Relaxed point defects in Ca2SiO4 (I4/mmm)

Each is one defect in a periodic cell, named by the atoms that it adds and removes. Nearby atoms may have rearranged, and its site needn't be the most stable one. Unless it was free, the lattice is the bulk crystal's, which may come from another functional.

One interstitial Ga atom (Ca18GaO36Si9, charge +3), loosely relaxed in r2SCAN:
64
Lattice="-5.3498 -5.3498 -5.8191 -5.3498 5.3498 -5.8191 5.3498 -5.3498 -5.8191" pbc="T T T"
O -5.341 -5.318 -15.691
O -3.556 -3.568 -13.455
Ca -1.781 -8.917 -13.397
Ca -1.783 -5.365 -13.353
Ca -8.92 -1.778 -13.351
Ca -5.344 -1.777 -13.352
Ca -1.783 -1.77 -13.352
O -1.783 -7.215 -11.729
Si -3.546 -3.568 -11.708
O -7.132 -1.721 -11.727
O -3.565 -5.362 -11.646
O -5.312 -3.567 -11.604
O -1.783 -3.569 -11.618
O -3.563 -1.773 -11.646
Si -7.132 0.021 -11.473
Ca -1.784 -5.744 -10.136
Ca -1.783 -1.395 -10.133
Ca -1.783 -8.915 -9.95
O 0.01 -7.167 -9.871
Ca -5.332 -5.345 -9.942
O -7.132 -3.566 -9.894
Ca -5.331 -1.789 -9.941
O -3.575 0.032 -9.871
O -3.472 -3.569 -9.782
O -0.096 -3.568 -9.782
O -7.132 -0.036 -9.772
Ga -1.784 -3.566 -8.945
O -1.785 -5.128 -7.913
O -1.785 -2.006 -7.911
O -5.313 -5.349 -7.638
O 1.748 -5.346 -7.637
O -5.311 -1.785 -7.637
O 1.746 -1.788 -7.637
O -5.36 1.783 -7.635
O -1.783 1.782 -7.609
Ca -3.57 -0.007 -7.532
Ca 0.005 -0.008 -7.533
Ca -3.754 -3.568 -7.374
Ca 0.185 -3.567 -7.377
Si -5.323 -5.331 -5.861
Si 1.759 -5.332 -5.86
O 3.567 -5.268 -5.908
Si -5.324 -1.804 -5.86
Si 1.758 -1.804 -5.86
O -1.783 -0.064 -5.906
Si -5.368 1.782 -5.888
O -3.521 -5.341 -5.84
O -0.045 -5.341 -5.841
O -5.337 -3.567 -5.823
O -1.783 -3.568 -5.758
O 1.771 -3.568 -5.823
O -3.521 -1.794 -5.839
O -0.045 -1.794 -5.841
O -5.351 -0.012 -5.827
O -3.603 1.783 -5.781
Si -1.783 1.783 -5.84
O -5.353 3.577 -5.827
Si -1.783 -1.806 -5.652
Ca -3.608 -3.568 -4.067
Ca 0.043 -3.568 -4.067
O 1.772 -1.818 -4.052
Ca -3.583 0.004 -4.123
Ca -3.584 3.562 -4.122
O -1.782 -1.752 -3.951

One interstitial Ga atom (Ca18GaO36Si9, charge +1), loosely relaxed in r2SCAN:
64
Lattice="-5.3498 -5.3498 -5.8191 -5.3498 5.3498 -5.8191 5.3498 -5.3498 -5.8191" pbc="T T T"
O -5.33 -5.315 -15.658
O -7.131 -3.567 -13.452
Ca -1.781 -8.917 -13.354
O -3.528 -7.116 -13.444
O -3.473 -3.568 -13.4
Ca -5.332 -5.317 -13.335
Ca -1.784 -5.327 -13.346
Ca -5.332 -1.817 -13.335
Ca -1.784 -1.807 -13.345
O -1.783 -7.169 -11.655
O -5.352 -3.567 -11.699
O -0.038 -8.917 -11.627
O -3.554 -5.358 -11.607
O -0.012 -5.358 -11.608
Si -3.567 -3.568 -11.588
Si 0.002 -3.567 -11.588
O -7.133 -1.786 -11.587
O -3.553 -1.778 -11.607
O -0.013 -1.777 -11.606
Si -3.572 -0.01 -11.639
O -1.783 -3.569 -11.404
Ca -1.783 -5.684 -9.994
Ca -1.784 -1.451 -9.992
Ca -8.881 -1.767 -9.947
Ca -5.384 -1.767 -9.948
O -7.135 0.09 -9.882
O 0.019 -7.17 -9.838
O -3.796 -3.569 -9.803
O 0.228 -3.567 -9.802
O -3.585 0.036 -9.836
Ga -1.783 -3.569 -8.726
O -1.783 -5.575 -7.659
O -1.783 -1.559 -7.657
O 1.82 -5.368 -7.623
O -5.385 -1.763 -7.625
O -5.445 1.783 -7.58
Ca -3.904 -3.568 -7.47
Ca 0.336 -3.567 -7.47
Ca -3.582 0.035 -7.516
Ca -3.583 3.531 -7.516
O -1.782 -3.568 -6.057
Si -1.783 -5.351 -5.875
O -3.574 -5.337 -5.856
O 0.009 -5.337 -5.854
O -3.574 -1.798 -5.854
Si -1.783 -1.784 -5.874
O 0.008 -1.799 -5.854
O -3.564 1.783 -5.879
O 3.567 -5.315 -5.834
O 1.821 -3.568 -5.808
Si -5.343 -1.777 -5.821
Si 1.776 -1.777 -5.821
O -1.783 0.001 -5.767
Si -1.783 1.782 -5.823
Si -5.343 5.342 -5.823
Ca -3.543 -3.568 -4.118
Ca -0.024 -3.567 -4.117
Ca 3.567 -3.568 -4.108
O -1.784 -1.876 -4.062
Ca -3.532 -0.017 -4.128
Ca -0.035 -0.02 -4.128
O 1.765 -1.821 -4.018
O -1.783 1.783 -4.01
O -0.037 -0.021 -1.806

One interstitial Ga atom (Ca18GaO36Si9, charge -1), loosely relaxed in r2SCAN:
64
Lattice="-5.3498 -5.3498 -5.8191 -5.3498 5.3498 -5.8191 5.3498 -5.3498 -5.8191" pbc="T T T"
O -5.274 -5.269 -15.676
O -3.563 -3.452 -13.574
Ca -1.679 -5.337 -13.406
Ca -8.899 -1.761 -13.399
Ca -5.32 -1.77 -13.34
Ca -1.759 -1.79 -13.331
O -3.554 -5.433 -12.036
Si -3.568 -3.709 -11.896
Si -3.519 -7.155 -11.76
O -5.386 -3.584 -11.774
O -1.699 -3.615 -11.804
O -1.743 -7.111 -11.683
O -7.109 -1.767 -11.677
O 0.033 -1.793 -11.566
O -3.528 -1.792 -11.515
Ca -1.759 -8.866 -9.996
Ca -1.616 -5.417 -9.953
Ca -8.883 -1.807 -9.97
O 0.016 -7.157 -9.851
O -3.508 -7.019 -9.919
Ca -5.447 -1.664 -9.933
Ca -1.57 -1.584 -9.887
O -7.129 0.017 -9.864
O 0.081 -3.56 -9.847
O -3.533 0.071 -9.83
Ga -3.316 -3.438 -9.717
O -4.92 -3.556 -8.928
Ca -6.934 -3.567 -7.663
O 1.833 -1.965 -7.722
O -5.285 1.803 -7.692
O -1.8 1.79 -7.699
O -1.718 -5.375 -7.631
O 1.825 -5.408 -7.608
Ca 0.02 -3.569 -7.566
O -1.704 -1.685 -7.578
O -5.33 -1.531 -7.576
Ca -3.542 0.021 -7.551
Ca -0.062 0.01 -7.574
Ca -3.49 -3.494 -7.273
Si -5.32 -5.367 -5.866
Si -1.743 -5.348 -5.851
O -5.329 -3.546 -5.899
O 0.047 -1.784 -5.853
O -3.557 1.818 -5.934
Si -1.797 1.797 -5.867
O -3.535 -5.346 -5.85
O 0.035 -5.337 -5.827
Si 1.83 -5.339 -5.807
O 3.605 -5.319 -5.797
O -1.712 -3.555 -5.812
O 1.817 -3.564 -5.819
O -3.526 -1.763 -5.778
Si -5.318 -1.726 -5.848
Si -1.724 -1.745 -5.82
O -1.783 0.02 -5.815
Si -5.308 1.795 -5.846
O -5.266 0.034 -5.746
Ca -3.542 -3.553 -4.161
Ca 0.06 -3.529 -4.154
Ca -3.521 0.034 -4.114
Ca -0.032 -0.05 -4.146
O -1.936 1.814 -4.106
O -1.728 -1.777 -4.027
O -0.039 -0.225 -1.764

One interstitial Ga atom (Ca18GaO36Si9, charge -3), loosely relaxed in r2SCAN:
64
Lattice="-5.3498 -5.3498 -5.8191 -5.3498 5.3498 -5.8191 5.3498 -5.3498 -5.8191" pbc="T T T"
O -5.282 -5.26 -15.692
O -3.534 -3.538 -13.561
O -7.126 -3.541 -13.546
Ca -5.324 -5.322 -13.38
Ca -1.728 -5.296 -13.38
Ca -5.33 -1.767 -13.38
Ca -1.738 -1.778 -13.381
Ca -8.862 -1.718 -13.427
O -3.541 -5.412 -11.888
O -3.558 -1.668 -11.882
O -5.399 -3.545 -11.795
Si -3.569 -3.54 -11.805
O -1.69 -3.527 -11.751
Si -3.502 -7.136 -11.739
O -1.731 -7.104 -11.674
Si -7.139 -3.543 -11.692
O -7.098 -1.761 -11.65
O 0.056 -5.291 -11.553
Ca -1.747 -8.894 -10.022
Ca -8.857 -1.783 -9.981
O -3.49 -7.177 -9.907
O 0.059 -7.173 -9.872
Ca -5.272 -5.394 -9.937
Ca -1.648 -5.437 -9.917
O 0.132 -3.537 -9.859
Ca -5.265 -1.683 -9.94
Ca -1.637 -1.655 -9.921
O -7.092 0.053 -9.871
O -3.495 0.095 -9.905
Ga -3.354 -3.542 -9.606
O -5.102 -3.538 -8.889
O 1.837 -5.241 -7.728
Ca -6.953 -3.543 -7.707
O 1.835 -1.845 -7.729
O -5.324 1.809 -7.704
O -1.611 -5.438 -7.598
Ca 0.013 -3.541 -7.602
O -1.618 -1.646 -7.596
O -5.351 -1.464 -7.574
Ca -3.507 -0.012 -7.609
Ca -3.542 -3.526 -7.275
O -3.552 1.8 -6.016
Si -5.318 -5.38 -5.87
Si -1.699 -5.348 -5.85
Si 1.844 -5.297 -5.918
O -5.343 -3.543 -5.911
O -1.721 -3.537 -5.854
O 1.867 -3.543 -5.911
Si -5.322 -1.7 -5.867
Si -5.298 1.811 -5.853
O -3.511 -5.34 -5.846
O 0.064 -5.268 -5.832
O 3.618 -5.339 -5.847
O 0.07 -1.808 -5.834
O -3.517 -1.73 -5.833
Si -1.696 -1.732 -5.847
O -1.745 0.026 -5.832
O -5.269 3.564 -5.739
Ca -3.527 -3.541 -4.18
Ca 0.085 -3.539 -4.169
Ca -3.515 0.055 -4.163
O -1.737 -1.784 -4.051
O -2.017 1.805 -4.14
O -0.013 -0.266 -1.759

One interstitial Ga atom (Ca18GaO36Si9, charge -2, atomic moments summing to 0.6 μB), loosely relaxed in r2SCAN:
64
Lattice="-5.3498 -5.3498 -5.8191 -5.3498 5.3498 -5.8191 5.3498 -5.3498 -5.8191" pbc="T T T"
O -5.307 -5.28 -15.676
O -3.55 -3.546 -13.56
O -7.149 -3.548 -13.526
Ca -5.348 -5.341 -13.37
Ca -1.735 -5.319 -13.369
Ca -8.883 -1.755 -13.398
Ca -5.338 -1.765 -13.364
Ca -1.74 -1.789 -13.363
O -3.557 -5.405 -11.849
O -5.404 -3.556 -11.784
Si -3.582 -3.563 -11.83
O -1.7 -3.561 -11.755
O -3.551 -1.7 -11.824
Si -3.518 -7.139 -11.718
O -1.741 -7.113 -11.662
Si -7.147 -3.551 -11.684
O -7.105 -1.772 -11.639
O -8.878 -0.007 -11.637
O 0.065 -5.309 -11.549
O 0.048 -1.796 -11.547
Ca -1.758 -8.9 -10.003
Ca -8.873 -1.803 -9.962
O 0.042 -7.175 -9.855
O -3.512 -7.135 -9.889
Ca -1.623 -5.453 -9.917
Ca -5.336 -1.696 -9.943
Ca -1.639 -1.648 -9.92
O -7.097 0.025 -9.855
O -3.508 0.038 -9.881
O 0.106 -3.554 -9.844
Ga -3.343 -3.559 -9.627
O -5.022 -3.552 -8.873
O 1.821 -5.263 -7.696
Ca -6.949 -3.553 -7.677
O 1.826 -1.85 -7.701
O -5.313 1.799 -7.688
O -1.668 -5.431 -7.59
Ca 0.006 -3.552 -7.581
O -1.678 -1.676 -7.592
O -5.352 -1.493 -7.572
Ca -3.534 0.008 -7.574
Ca -3.518 -3.549 -7.247
O -3.56 1.807 -5.967
Si 1.832 -5.313 -5.895
O -5.341 -3.551 -5.897
O 1.838 -3.551 -5.86
Si -5.323 -1.719 -5.856
Si -5.327 5.313 -5.857
Si -1.718 -5.361 -5.833
O 0.049 -5.3 -5.827
O 3.607 -5.332 -5.841
O -1.722 -3.553 -5.822
O -3.526 -1.754 -5.809
O 0.046 -1.801 -5.836
Si -1.721 -1.745 -5.833
O -1.765 0.018 -5.826
Si -5.311 1.798 -5.837
Ca -3.542 -3.555 -4.162
Ca 0.069 -3.55 -4.156
Ca 0.005 -0.057 -4.124
Ca -3.521 0.045 -4.14
O -1.977 1.793 -4.115
O -1.743 -1.78 -4.035
O -0.01 -0.262 -1.753

One interstitial Ga atom (Ca18GaO36Si9, atomic moments summing to 0.7 μB), loosely relaxed in r2SCAN:
64
Lattice="-5.3498 -5.3498 -5.8191 -5.3498 5.3498 -5.8191 5.3498 -5.3498 -5.8191" pbc="T T T"
O -5.267 -5.229 -15.653
O -3.574 -7.096 -13.451
O -3.476 -3.567 -13.388
Ca -5.311 -5.307 -13.307
Ca -1.783 -5.349 -13.292
Ca -5.311 -1.827 -13.308
Ca -1.783 -1.787 -13.29
O -1.783 -7.228 -11.667
O -5.364 -3.567 -11.732
Si -7.133 -0.041 -11.66
O -3.54 -5.379 -11.579
O -0.026 -5.379 -11.579
Si -3.602 -3.568 -11.601
O -3.537 -1.757 -11.576
O -0.03 -1.757 -11.575
O -1.783 -3.572 -11.46
O -7.132 -1.822 -11.53
Ca -1.783 -8.915 -9.96
O -3.871 -3.571 -9.863
O 0.304 -3.571 -9.862
Ca -8.89 -1.763 -9.925
Ca -5.375 -1.763 -9.925
O 0.078 -7.253 -9.835
Ca -1.783 -5.998 -9.778
Ca -1.783 -1.118 -9.773
O -7.133 0.055 -9.842
O -3.65 0.12 -9.834
Ga -1.783 -3.571 -9.467
O -1.783 1.783 -7.654
O -1.783 -5.638 -7.568
O 1.776 -5.389 -7.631
O -5.34 -1.746 -7.631
O -1.783 -1.496 -7.568
O -5.44 1.783 -7.569
Ca -3.599 -3.57 -7.534
Ca 0.033 -3.568 -7.534
Ca 3.567 -3.567 -7.545
Ca -3.605 0.042 -7.488
Ca -3.605 3.522 -7.489
O -1.783 -3.568 -5.963
O -5.302 -3.568 -5.892
O 1.736 -3.567 -5.892
O -3.552 1.783 -5.912
O -3.555 -5.365 -5.837
O -0.011 -5.364 -5.837
Si -5.31 -5.329 -5.848
Si 1.744 -5.329 -5.849
O 3.566 -5.254 -5.848
Si -5.31 -1.807 -5.849
O -3.555 -1.773 -5.837
O -0.012 -1.772 -5.837
Si 1.744 -1.806 -5.849
Si -1.783 -1.745 -5.841
Si -5.314 1.782 -5.782
Si -1.783 1.782 -5.806
O -1.784 0.037 -5.71
Ca -3.516 -3.567 -4.123
Ca -0.05 -3.567 -4.123
Ca -3.54 -0.024 -4.105
Ca -0.027 -0.024 -4.105
O 1.706 -1.903 -4.015
O -1.783 -1.842 -4.023
O -1.783 1.782 -3.987
O 0.007 -0.04 -1.811

One interstitial Ga atom (Ca18GaO36Si9, charge +2, atomic moments summing to 0.9 μB), loosely relaxed in r2SCAN:
64
Lattice="-5.3498 -5.3498 -5.8191 -5.3498 5.3498 -5.8191 5.3498 -5.3498 -5.8191" pbc="T T T"
O -5.341 -5.33 -15.658
O -3.544 -7.124 -13.443
Ca -1.783 -5.344 -13.361
O -3.521 -3.568 -13.421
Ca -1.783 -1.791 -13.361
Ca -5.333 -5.331 -13.338
Ca -5.333 -1.804 -13.337
O -1.783 -7.169 -11.67
O -7.133 -1.762 -11.658
O -0.036 -8.917 -11.611
O -3.556 -5.353 -11.617
O -0.01 -5.353 -11.618
O -5.328 -3.568 -11.624
Si -3.546 -3.568 -11.635
Si -0.019 -3.567 -11.636
O -3.556 -1.782 -11.617
O -0.011 -1.782 -11.617
Si -3.571 -0.007 -11.64
O -1.783 -3.568 -11.52
Ca -1.783 -5.671 -10.042
Ca -1.783 -1.464 -10.042
Ca -8.895 -1.767 -9.944
Ca -5.37 -1.768 -9.944
O -7.133 0.044 -9.86
O 0.009 -7.155 -9.838
O -3.603 -3.568 -9.761
O 0.037 -3.568 -9.762
O -3.576 0.019 -9.838
Ga -1.783 -3.567 -8.73
O -1.783 -5.385 -7.7
O -1.784 -1.749 -7.7
O 1.805 -5.359 -7.623
O -5.371 -1.775 -7.623
O -5.395 1.784 -7.603
O -1.783 1.783 -7.612
Ca 3.567 -3.567 -7.54
Ca -3.583 0.019 -7.518
Ca -3.583 3.546 -7.518
Ca -3.888 -3.568 -7.42
Ca 0.321 -3.567 -7.42
O 3.567 -5.315 -5.851
O -1.783 -3.568 -5.941
O -3.569 -5.339 -5.845
Si -1.783 -5.331 -5.827
O 0.003 -5.339 -5.845
O 1.82 -3.568 -5.792
Si -5.345 -1.779 -5.821
O -3.569 -1.796 -5.845
Si -1.783 -1.804 -5.827
O 0.002 -1.796 -5.845
Si 1.778 -1.779 -5.822
O -1.783 -0.023 -5.839
O -3.588 1.782 -5.805
Si -1.783 1.782 -5.821
Si -5.344 5.344 -5.822
Ca -3.56 -3.568 -4.102
Ca -0.006 -3.568 -4.101
Ca 3.566 -3.568 -4.103
Ca -3.546 -0.018 -4.125
Ca -0.021 -0.018 -4.125
O -1.783 -1.83 -4.041
O 1.774 -1.806 -4.019
O -1.783 1.782 -4.031
O -0.022 -0.01 -1.805
